Relaxed structures from a DFT study of an interstitial O2 molecule in amorphous In-Ga-Zn oxide (In:Ga:Zn = 1:4:1)

They can include metastable forms and reference structures, such as a clean host or a free molecule. Learned potentials proposed many of the starting structures, and made any amorphous part.

A periodic cell (Ga48In12O104Zn12, charge -2), relaxed in HSE06:
176
Lattice="13.0809 0 0 0 13.0809 0 0 0 13.0809" pbc="T T T"
O 4.488 8.335 0.059
O 5.51 1.278 0.175
Ga 1.331 10.938 0.195
O 9.267 1.899 0.502
O 2.152 12.589 0.465
O 12.932 1.85 0.744
O 1.506 7.073 0.75
O 9.393 8.502 0.68
O 3.37 3.661 0.964
Ga 4.938 4.626 1.076
O 4.679 11.19 1.222
O 7.988 12.844 1.259
O 9.346 5.167 1.382
Zn 6.598 11.401 1.42
O 6.441 3.768 1.544
O 12.517 5.72 1.539
O 11.957 8.426 1.499
Ga 11.427 12.152 1.514
O 1.923 9.849 1.627
O 0.063 11.613 1.634
In 6.757 1.623 1.728
Ga 5.038 7.92 1.728
O 6.835 8.252 1.846
O 4.594 6.148 2.116
Ga 10.331 9.043 2.192
Ga 1.725 13.011 2.202
Ga 9.855 1.95 2.263
Ga 10.972 5.053 2.281
Ga 0.45 7.267 2.252
Ga 3.495 10.48 2.412
O 10.441 10.833 2.372
O 10.67 0.377 2.54
O 3.157 1.183 2.52
Ga 12.837 2.324 2.477
Ga 2.789 2.953 2.535
O 11.191 3.208 2.537
Zn 7.877 4.43 2.607
Zn 8.989 12.056 2.83
O 8.297 2.443 3.048
Zn 0.431 10.172 2.985
O 1.093 3.442 3.076
O 4.251 8.922 3.096
O 0.396 0.739 3.243
O 7.352 10.787 3.206
O 2.755 11.915 3.344
O 5.979 0.656 3.37
Ga 7.491 8.96 3.4
O 1.801 6.34 3.533
Ga 3.562 5.84 3.638
O 9.275 8.491 3.574
O 0.23 8.356 3.732
Ga 4.268 0.01 3.822
O 3.77 3.949 3.781
O 10.779 5.696 4.003
O 7.843 5.576 4.11
Zn 9.242 6.849 4.554
O 0.009 11.19 4.645
O 4.988 11.477 4.617
O 8.519 12.743 4.554
Zn 0.792 4.492 4.658
Zn 7.323 1.463 4.772
Ga 6.815 11.666 4.885
Ga 0.027 13.028 4.874
O 4.479 6.584 5.033
O 6.731 8.52 5.029
O 6.374 3.18 5.143
Ga 1.194 7.518 5.103
Ga 4.558 3.045 5.248
In 4.607 8.816 5.166
O 4.062 1.262 5.284
O 12.259 3.465 5.337
O 11.533 0.646 5.499
Ga 10.948 4.684 5.544
Ga 7.478 4.582 5.569
Ga 9.778 0.342 5.712
O 2.602 8.568 5.727
O 1.013 5.867 5.942
O 8.857 1.872 6.066
O 6.556 0.001 6.244
O 1.066 0.736 6.185
Ga 0.18 10.284 6.216
O 9.228 4.429 6.33
O 7.623 10.679 6.352
O 9.1 7.527 6.452
O 3.792 4.135 6.551
Ga 7.726 8.852 6.638
Ga 4.661 5.768 6.659
O 0.238 8.493 6.662
Ga 4.84 0.439 6.804
In 12.622 2.098 6.943
O 6.483 5.412 6.882
O 11.589 5.812 6.876
O 4.774 9.71 7.061
O 1.543 11.131 7.093
O 11.817 10.53 7.358
O 9.578 12.61 7.371
Ga 9.224 2.91 7.526
Ga 3.321 10.71 7.53
O 0.889 3.636 7.646
Zn 2.137 8.186 7.62
Ga 7.748 12.104 7.618
O 3.583 12.496 7.586
Ga 0.319 5.407 7.651
Ga 10.235 6.713 7.68
O 4.892 1.983 7.847
Ga 1.604 12.913 7.787
O 4.147 6.834 8.026
Ga 11.137 11.978 8.143
O 12.436 0.3 8.196
In 2.927 3.108 8.188
O 6.96 8.111 8.159
O 10.884 2.602 8.269
Zn 12.251 8.932 8.357
In 7.418 6.141 8.553
O 1.628 6.583 8.582
O 9.239 9.955 8.626
O 7.78 2.939 8.651
O 2.007 1.385 8.777
Ga 6.422 1.658 8.831
O 9.388 5.587 8.909
In 5.048 8.68 8.941
O 6.737 12.964 8.866
O 10.776 7.866 9.024
O 2.874 9.551 8.951
O 8.271 10.916 9.037
O 12.578 5.68 9.378
Ga 3.25 6.205 9.659
In 11.359 1.182 9.823
O 3.304 4.345 9.832
O 0.402 8.879 9.847
O 1.603 12.114 9.752
O 10.985 12.117 9.982
Ga 9.637 8.874 10.092
O 6.58 5.36 10.186
Ga 0.561 7.034 10.2
Ga 1.573 10.31 10.324
O 5.449 10.055 10.384
Ga 1.7 0.76 10.487
Zn 7.256 3.608 10.524
In 10.907 5.399 10.465
O 4.603 7.277 10.498
O 6.107 2.069 10.61
O 0.023 1.521 10.927
In 7.271 10.799 10.863
O 8.143 8.839 11.107
O 9.807 1.349 11.162
O 2.109 6.656 11.164
O 10.856 9.542 11.325
Ga 5.741 6.304 11.516
Ga 11.513 11.253 11.484
Ga 6.06 0.549 11.639
O 4.719 12.391 11.629
O 7.685 12.704 11.621
O 2.78 1.671 11.659
O 11.408 3.731 11.783
O 8.593 4.145 11.805
O 9.903 6.585 11.797
O 12.547 6.718 11.789
O 0.177 10.932 11.835
In 3.128 3.702 11.86
O 2.511 9.95 11.94
Ga 9.832 2.866 12.147
Ga 12.989 2.754 12.286
O 1.088 4.174 12.325
In 4.614 10.37 12.295
O 4.76 5.006 12.364
Zn 2.7 7.949 12.53
Ga 9.071 0.157 12.713
O 7.125 6.739 12.719
In 11.181 8.018 12.686
Ga 8.669 5.698 12.813
O 6.841 10.211 12.915
O 10.658 12.205 12.875
Zn 3.735 0.425 12.973
Ga 0.538 5.781 12.981
Ga 7.691 8.571 13.051
